Relaxed structures: P63/mmc Zn(0001) on P63/mmc BN(0001)

12 cells of Zn(0001) on 13 of BN(0001), with [01-10] along [7-5-20]; the film is strained by −0.9% and −0.9% in the plane and +2.3% along its normal. The learned potential PET-MAD placed the film on the substrate, for up to three pairs of terminations. DFT then relaxed up to 6 Å on each side of the interface, with the rest of the substrate held and the rest of the film rigid, and the same atoms of each slab alone.

The interface (B78N78Zn60), relaxed in r2SCAN+rVV10:
216
Lattice="-2.5023 8.6682 0 -6.2557 -6.5011 0 0 0 43.2" pbc="T T F"
B -6.239 -5.056 6.874
N -6.239 -3.612 6.874
N -3.737 -3.611 6.874
B -4.988 -2.889 6.874
N -7.49 -1.444 6.874
N -4.988 -1.444 6.874
N -2.486 -1.444 6.874
B -6.239 -0.722 6.874
B -3.737 -0.722 6.874
B -1.234 -0.722 6.874
N -6.239 0.723 6.874
N -3.737 0.723 6.874
N -1.235 0.723 6.874
B -7.49 1.445 6.874
B -4.988 1.445 6.874
B -2.486 1.445 6.874
N -7.49 2.89 6.874
N -4.988 2.89 6.874
N -2.486 2.89 6.874
B -6.239 3.612 6.874
B -3.737 3.612 6.874
B -1.235 3.612 6.874
N -3.737 5.057 6.874
B -4.988 5.779 6.874
B -2.486 5.779 6.874
N -2.486 7.224 6.874
N -6.266 -5.066 10.197
B -6.265 -3.621 10.197
B -3.763 -3.621 10.197
N -5.014 -2.898 10.197
B -7.516 -1.454 10.197
B -5.014 -1.454 10.197
B -2.512 -1.454 10.197
N -6.266 -0.732 10.197
N -3.763 -0.732 10.197
N -1.261 -0.732 10.197
B -6.265 0.713 10.197
B -3.763 0.713 10.197
B -1.261 0.713 10.197
N -7.517 1.436 10.197
N -5.014 1.436 10.197
N -2.512 1.436 10.197
B -7.516 2.88 10.197
B -5.014 2.88 10.197
B -2.512 2.88 10.197
N -6.266 3.603 10.197
N -3.763 3.603 10.197
N -1.261 3.603 10.197
B -3.763 5.047 10.197
N -5.014 5.77 10.197
N -2.512 5.77 10.197
B -2.512 7.214 10.197
B -6.256 -5.056 13.566
N -6.256 -3.612 13.566
N -3.753 -3.612 13.566
B -5.005 -2.889 13.566
N -7.507 -1.445 13.566
N -5.005 -1.445 13.566
N -2.502 -1.445 13.566
B -6.256 -0.722 13.566
B -3.753 -0.722 13.566
B -1.251 -0.722 13.566
N -6.256 0.722 13.566
N -3.753 0.722 13.566
N -1.251 0.722 13.566
B -7.507 1.445 13.566
B -5.005 1.445 13.566
B -2.502 1.445 13.566
N -7.507 2.889 13.566
N -5.005 2.889 13.566
N -2.502 2.889 13.566
B -6.256 3.612 13.566
B -3.753 3.612 13.566
B -1.251 3.612 13.566
N -3.753 5.056 13.566
B -5.005 5.779 13.566
B -2.502 5.779 13.566
N -2.502 7.223 13.566
N -6.256 -5.056 16.801
B -6.256 -3.612 16.801
B -3.753 -3.612 16.801
N -5.005 -2.889 16.801
B -7.507 -1.445 16.801
B -5.005 -1.445 16.801
B -2.502 -1.445 16.801
N -6.256 -0.722 16.801
N -3.753 -0.722 16.801
N -1.251 -0.722 16.801
B -6.256 0.722 16.801
B -3.753 0.722 16.801
B -1.251 0.722 16.801
N -7.507 1.445 16.801
N -5.005 1.445 16.801
N -2.502 1.445 16.801
B -7.507 2.889 16.801
B -5.005 2.889 16.801
B -2.502 2.889 16.801
N -6.256 3.612 16.801
N -3.753 3.612 16.801
N -1.251 3.612 16.801
B -3.753 5.056 16.801
N -5.005 5.779 16.801
N -2.502 5.779 16.801
B -2.502 7.223 16.801
B -6.244 -5.057 20.105
N -6.244 -3.612 20.104
N -3.741 -3.612 20.104
B -4.992 -2.89 20.105
N -7.495 -1.445 20.104
N -4.993 -1.445 20.104
N -2.49 -1.445 20.105
B -6.244 -0.723 20.105
B -3.742 -0.723 20.105
B -1.239 -0.723 20.106
N -6.244 0.722 20.104
N -3.741 0.722 20.105
N -1.239 0.722 20.106
B -7.495 1.444 20.105
B -4.993 1.444 20.104
B -2.49 1.444 20.105
N -7.495 2.889 20.105
N -4.993 2.889 20.103
N -2.49 2.889 20.104
B -6.244 3.612 20.104
B -3.741 3.611 20.104
B -1.239 3.611 20.105
N -3.741 5.056 20.104
B -4.992 5.779 20.105
B -2.49 5.779 20.105
N -2.49 7.223 20.105
N -6.241 -5.06 23.392
B -6.241 -3.615 23.385
B -3.738 -3.615 23.381
N -4.99 -2.894 23.378
B -7.491 -1.448 23.381
B -4.99 -1.449 23.381
B -2.487 -1.449 23.393
N -6.24 -0.726 23.377
N -3.738 -0.727 23.386
N -1.236 -0.726 23.401
B -6.24 0.719 23.382
B -3.739 0.718 23.387
B -1.236 0.719 23.398
N -7.492 1.442 23.388
N -4.99 1.441 23.377
N -2.488 1.44 23.39
B -7.492 2.886 23.388
B -4.99 2.886 23.378
B -2.487 2.885 23.384
N -6.241 3.609 23.376
N -3.738 3.607 23.375
N -1.237 3.608 23.38
B -3.738 5.052 23.384
N -4.988 5.774 23.383
N -2.487 5.775 23.385
B -2.487 7.22 23.394
Zn -1.108 -0.74 26.835
Zn -6.73 -4.716 26.85
Zn -4.234 -3.991 26.87
Zn -6.109 -2.185 26.87
Zn -3.609 -1.456 26.861
Zn -7.992 -0.382 26.864
Zn -5.485 0.345 26.874
Zn -2.978 1.071 26.856
Zn -7.363 2.143 26.861
Zn -4.859 2.873 26.879
Zn -2.355 3.595 26.868
Zn -4.239 5.403 26.865
Zn -6.352 -6.15 29.298
Zn -5.726 -3.622 29.302
Zn -3.224 -2.897 29.302
Zn -7.603 -1.815 29.303
Zn -5.099 -1.092 29.303
Zn -2.596 -0.37 29.299
Zn -6.978 0.713 29.302
Zn -4.473 1.435 29.303
Zn -1.971 2.157 29.301
Zn -6.353 3.24 29.303
Zn -3.849 3.965 29.304
Zn -3.224 6.494 29.3
Zn -6.759 -4.706 31.612
Zn -4.256 -3.984 31.612
Zn -6.133 -2.178 31.612
Zn -3.631 -1.456 31.612
Zn -1.129 -0.733 31.612
Zn -8.01 -0.372 31.612
Zn -5.508 0.35 31.612
Zn -3.005 1.073 31.612
Zn -7.384 2.156 31.612
Zn -4.882 2.878 31.612
Zn -2.38 3.601 31.612
Zn -4.256 5.407 31.612
Zn -6.345 -6.153 33.948
Zn -5.72 -3.625 33.948
Zn -3.217 -2.903 33.948
Zn -7.597 -1.819 33.948
Zn -5.094 -1.097 33.948
Zn -2.592 -0.374 33.948
Zn -6.971 0.709 33.948
Zn -4.469 1.432 33.948
Zn -1.966 2.154 33.948
Zn -6.345 3.237 33.948
Zn -3.843 3.96 33.948
Zn -3.218 6.488 33.948
Zn -6.764 -4.71 36.365
Zn -4.262 -3.987 36.365
Zn -6.138 -2.182 36.365
Zn -3.636 -1.459 36.365
Zn -1.134 -0.737 36.365
Zn -8.015 -0.376 36.365
Zn -5.513 0.347 36.365
Zn -3.011 1.069 36.365
Zn -7.39 2.152 36.365
Zn -4.887 2.875 36.365
Zn -2.385 3.597 36.365
Zn -4.262 5.403 36.365

The strained slab of P63/mmc Zn(0001) alone (Zn60), relaxed in r2SCAN+rVV10:
60
Lattice="-2.5023 8.6682 0 -6.2557 -6.5011 0 0 0 23.04" pbc="T T F"
Zn -6.74 -4.714 6.765
Zn -4.237 -3.992 6.766
Zn -6.114 -2.186 6.765
Zn -3.612 -1.463 6.766
Zn -1.11 -0.741 6.764
Zn -7.991 -0.38 6.764
Zn -5.489 0.342 6.764
Zn -2.986 1.065 6.764
Zn -7.365 2.148 6.765
Zn -4.863 2.871 6.765
Zn -2.361 3.593 6.763
Zn -4.237 5.399 6.765
Zn -6.343 -6.152 9.2
Zn -5.717 -3.623 9.204
Zn -3.215 -2.901 9.201
Zn -7.594 -1.818 9.201
Zn -5.092 -1.095 9.203
Zn -2.589 -0.373 9.203
Zn -6.968 0.711 9.202
Zn -4.466 1.433 9.201
Zn -1.964 2.155 9.203
Zn -6.343 3.239 9.203
Zn -3.84 3.961 9.202
Zn -3.215 6.489 9.203
Zn -6.746 -4.709 11.509
Zn -4.244 -3.987 11.509
Zn -6.12 -2.181 11.509
Zn -3.618 -1.458 11.509
Zn -1.116 -0.736 11.509
Zn -7.997 -0.375 11.509
Zn -5.495 0.347 11.509
Zn -2.992 1.07 11.509
Zn -7.371 2.153 11.509
Zn -4.869 2.876 11.509
Zn -2.367 3.598 11.509
Zn -4.244 5.404 11.509
Zn -6.333 -6.156 13.844
Zn -5.707 -3.627 13.844
Zn -3.205 -2.905 13.844
Zn -7.584 -1.822 13.844
Zn -5.082 -1.099 13.844
Zn -2.579 -0.377 13.844
Zn -6.958 0.707 13.844
Zn -4.456 1.429 13.844
Zn -1.954 2.151 13.844
Zn -6.333 3.235 13.844
Zn -3.83 3.957 13.844
Zn -3.205 6.486 13.844
Zn -6.751 -4.712 16.262
Zn -4.249 -3.99 16.262
Zn -6.126 -2.184 16.262
Zn -3.623 -1.462 16.262
Zn -1.121 -0.74 16.262
Zn -8.002 -0.378 16.262
Zn -5.5 0.344 16.262
Zn -2.998 1.066 16.262
Zn -7.377 2.15 16.262
Zn -4.874 2.872 16.262
Zn -2.372 3.595 16.262
Zn -4.249 5.401 16.262
